Relaxed surfaces of HgSc2Se4 (Fd-3m)

Miller indices refer to the conventional cell with roughly a = 11.3 Å. A slab's termination, or an adsorbate's site, needn't be the most stable one. Unless it was free, the lattice is the bulk crystal's, which may come from another functional.

A (100) slab (8 Hg, 16 Sc and 32 Se atoms), relaxed in r2SCAN with the first 26 atoms held:
56
Lattice="7.9903 0 0 0 15.9806 0 0 0 26.2" pbc="T T F"
Se 1.83 1.998 11.569
Se 6.16 1.998 11.569
Se 1.83 9.988 11.569
Se 6.16 9.988 11.569
Sc 0 0 11.687
Sc 0 3.995 11.687
Sc 0 7.99 11.687
Sc 0 11.985 11.687
Se 1.83 5.993 11.806
Se 6.16 5.993 11.806
Se 1.83 13.983 11.806
Se 6.16 13.983 11.806
Hg 3.995 1.998 13.1
Hg 3.995 9.988 13.1
Se 0 4.163 14.394
Se 0 7.823 14.394
Se 0 12.153 14.394
Se 0 15.813 14.394
Sc 1.998 5.993 14.512
Sc 5.993 5.993 14.512
Sc 1.998 13.983 14.512
Sc 5.993 13.983 14.512
Se 3.995 4.163 14.631
Se 3.995 7.823 14.631
Se 3.995 12.153 14.631
Se 3.995 15.813 14.631
Se 3.995 3.897 8.468
Se 3.995 8.088 8.468
Se 3.995 0.303 8.602
Se 3.995 11.683 8.602
Hg 0 13.983 8.595
Se 0 0.439 8.783
Se 0 11.546 8.783
Sc 2.13 2.172 9.027
Sc 5.861 2.172 9.027
Se 0 3.776 8.977
Se 0 8.21 8.977
Sc 2.13 9.813 9.027
Sc 5.861 9.813 9.027
Hg 3.995 13.983 9.885
Hg 3.995 5.993 10.134
Hg 0 2.236 16.254
Hg 0 9.749 16.254
Sc 3.995 0.367 17.159
Sc 3.995 4.128 17.19
Se 2.133 5.993 17.228
Se 5.857 5.993 17.228
Sc 3.995 7.857 17.19
Sc 3.995 11.619 17.159
Se 2.438 13.983 17.406
Se 5.553 13.983 17.406
Hg 0 13.983 17.526
Se 2.202 2.098 17.699
Se 5.789 2.098 17.699
Se 2.202 9.888 17.699
Se 5.789 9.888 17.699

A (100) slab (4 Hg, 8 Sc and 16 Se atoms), relaxed in r2SCAN with the first 14 atoms held:
28
Lattice="7.9903 0 0 0 7.9903 0 0 0 24.906" pbc="T T F"
Hg 1.998 3.995 10.275
Se 5.993 1.83 11.569
Se 5.993 6.16 11.569
Sc 0 0 11.687
Sc 3.995 0 11.687
Se 1.998 1.83 11.806
Se 1.998 6.16 11.806
Hg 5.993 3.995 13.1
Se 0.168 0 14.394
Se 3.827 0 14.394
Sc 1.998 1.998 14.512
Sc 1.998 5.993 14.512
Se 0.168 3.995 14.631
Se 3.827 3.995 14.631
Se 4.138 3.995 8.545
Se 7.847 3.995 8.545
Hg 1.998 0 8.661
Se 4.436 0 8.683
Se 7.55 0 8.683
Sc 5.993 2.255 9.048
Sc 5.993 5.735 9.048
Se 1.998 2.127 17.224
Sc 0.135 3.995 17.203
Sc 3.86 3.995 17.203
Se 1.998 5.863 17.224
Hg 5.993 0 17.44
Se 5.993 2.433 17.848
Se 5.993 5.557 17.848

A (111) slab (8 Hg, 16 Sc and 32 Se atoms), relaxed in r2SCAN:
56
Lattice="7.9903 0 0 0 13.8396 0 0 0 27.9481" pbc="T T F"
Sc 5.993 3.313 8.067
Se 1.998 8.511 8.815
Se 0.386 11.484 8.951
Se 3.609 11.484 8.951
Hg 1.998 6.08 9.088
Se 4.095 4.456 9.172
Se 7.89 4.456 9.172
Se 5.993 8.062 9.175
Hg 5.993 11.972 9.196
Se 1.998 1.2 9.325
Se 5.993 1.186 9.259
Sc 4.004 9.276 10.502
Sc 7.982 9.276 10.502
Sc 5.993 5.92 10.718
Sc 1.998 12.753 10.708
Sc 0.09 2.188 10.85
Sc 3.905 2.188 10.85
Se 1.998 10.357 12.022
Se 5.993 3.499 12.094
Se 4.105 7.065 12.181
Se 7.88 7.065 12.181
Se 5.993 10.22 12.164
Se 0.158 0.04 12.386
Se 3.838 0.04 12.386
Se 1.998 3.272 12.388
Hg 1.998 5.832 13.272
Hg 5.993 12.573 13.35
Sc 5.993 8.116 13.875
Sc 1.998 1.11 14.073
Hg 1.998 10.493 14.598
Hg 5.993 3.395 14.676
Se 5.993 5.954 15.56
Se 4.153 9.187 15.562
Se 7.833 9.187 15.562
Se 0.11 2.162 15.768
Se 3.885 2.162 15.768
Se 1.998 12.846 15.784
Se 1.998 5.728 15.854
Se 5.993 12.709 15.926
Sc 4.086 7.039 17.098
Sc 7.9 7.039 17.098
Sc 1.998 3.306 17.23
Sc 5.993 10.313 17.24
Sc 0.009 13.79 17.446
Sc 3.987 13.79 17.446
Se 5.993 8.027 18.623
Se 1.998 8.041 18.689
Se 1.998 1.164 18.773
Se 0.1 4.77 18.776
Se 3.895 4.77 18.776
Hg 1.998 11.094 18.753
Hg 5.993 3.147 18.86
Se 4.381 11.582 18.997
Se 7.604 11.582 18.997
Se 5.993 0.715 19.133
Sc 1.998 5.914 19.881

A (311) slab (6 Hg, 12 Sc and 24 Se atoms), relaxed in r2SCAN with the first 17 atoms held:
42
Lattice="7.9903 0 0 -3.9951 13.2504 0 0 0 25.1212" pbc="T T F"
Se 0.168 1.255 10.857
Se 3.827 1.255 10.857
Se -1.998 8.032 10.929
Se 1.998 7.931 11.143
Hg 5.993 5.421 11.39
Sc 1.998 3.011 11.816
Sc 0 9.637 11.816
Sc 3.995 9.637 11.816
Hg 5.993 0.602 12.242
Se -1.998 11.342 12.489
Se 1.998 11.241 12.704
Se 0.168 4.768 12.775
Se 3.827 4.768 12.775
Sc 1.998 6.625 13.52
Se 1.998 2.009 14.336
Se 0.168 8.483 14.264
Se 3.827 8.483 14.264
Se 4.464 7.535 7.109
Se 6.028 1.188 7.166
Se 2.003 0.835 7.739
Hg 1.605 12.278 8.332
Sc 0.014 2.439 8.583
Sc 4.018 2.415 8.57
Sc -2.373 9.154 8.624
Se 6.004 4.133 9.029
Hg 3.019 6.688 8.987
Se 2.064 4.159 9.244
Se -0.211 10.685 9.207
Se 3.954 10.944 9.381
Sc -2.021 12.682 10.029
Se 5.929 2.019 14.444
Hg -1.674 12.616 14.96
Sc 3.9 3.797 15.14
Hg -1.997 7.161 15.117
Sc 2.055 10.353 15.135
Sc 0.021 3.604 15.438
Se 2.001 5.375 15.909
Se 4.055 11.697 16.128
Sc 6.476 0.436 16.43
Se 5.93 5.032 16.43
Se 0.423 11.978 16.41
Se -0.286 2.252 17.605

A (210) slab (10 Hg, 20 Sc and 40 Se atoms), relaxed in r2SCAN with the first 23 atoms held:
70
Lattice="11.3 0 0 -5.65 12.6338 0 0 0 27.4277" pbc="T T F"
Se 5.531 11.423 11.452
Hg 7.062 3.158 11.925
Se -0.119 7.527 12.397
Se 2.706 1.422 12.504
Se 8.594 1.104 12.61
Sc 0 1.263 12.557
Sc -2.825 7.58 12.557
Se 5.769 7.633 12.716
Hg -1.412 12.002 13.188
Se 0.119 3.737 13.661
Sc 2.825 3.79 13.82
Sc 5.65 10.107 13.82
Se 2.944 10.266 13.767
Se -2.944 9.948 13.873
Se 5.531 3.843 13.979
Hg 1.412 8.212 14.452
Se 5.531 12.581 14.924
Se 8.356 6.476 15.03
Sc 8.475 0 15.083
Se 2.944 6.158 15.136
Sc 5.65 6.317 15.083
Se 5.769 0.053 15.242
Hg -1.412 4.422 15.715
Se 8.116 4.309 7.057
Se 3.218 3.752 7.497
Se 0.054 10.13 7.596
Sc 5.584 4.229 8.026
Sc 2.498 10.226 7.955
Se 3.07 0.245 8.365
Se 5.867 6.767 8.402
Hg 9.64 3.03 8.526
Se -0.162 6.303 8.838
Se 2.674 12.566 8.793
Sc -2.793 6.332 8.933
Sc -0.049 12.411 9.013
Se 5.645 2.369 9.837
Sc 2.928 2.571 9.777
Hg -3.712 11.259 9.913
Sc -0.042 8.666 9.989
Se 0.18 2.519 10.109
Se -2.717 8.731 10.057
Se 2.726 8.931 10.056
Hg 4.505 6.688 10.605
Se 8.619 5.177 11.238
Se 0.123 11.156 11.219
Se 2.759 4.875 11.293
Sc 0.072 5.09 11.278
Sc 2.827 11.382 11.363
Se 5.714 8.786 16.221
Se 2.892 2.704 16.292
Sc 5.552 2.4 16.437
Se 8.33 2.366 16.355
Se -0.178 9.043 16.369
Sc -2.865 8.988 16.485
Se -2.757 11.517 17.195
Sc 2.545 5.048 17.438
Se 2.704 11.317 17.421
Se 5.368 4.913 17.475
Se -0.006 5.165 17.825
Sc -0.088 11.411 17.827
Hg 3.61 8.871 17.874
Hg 7.21 6.292 18.404
Hg -4.633 12.572 18.443
Sc 8.496 0.978 18.551
Sc 0.068 7.773 18.641
Se 5.915 1.234 18.837
Se -2.586 8.102 19.065
Se 2.63 7.04 19.267
Se 10.686 1.12 19.846
Se 0.08 9.966 19.896
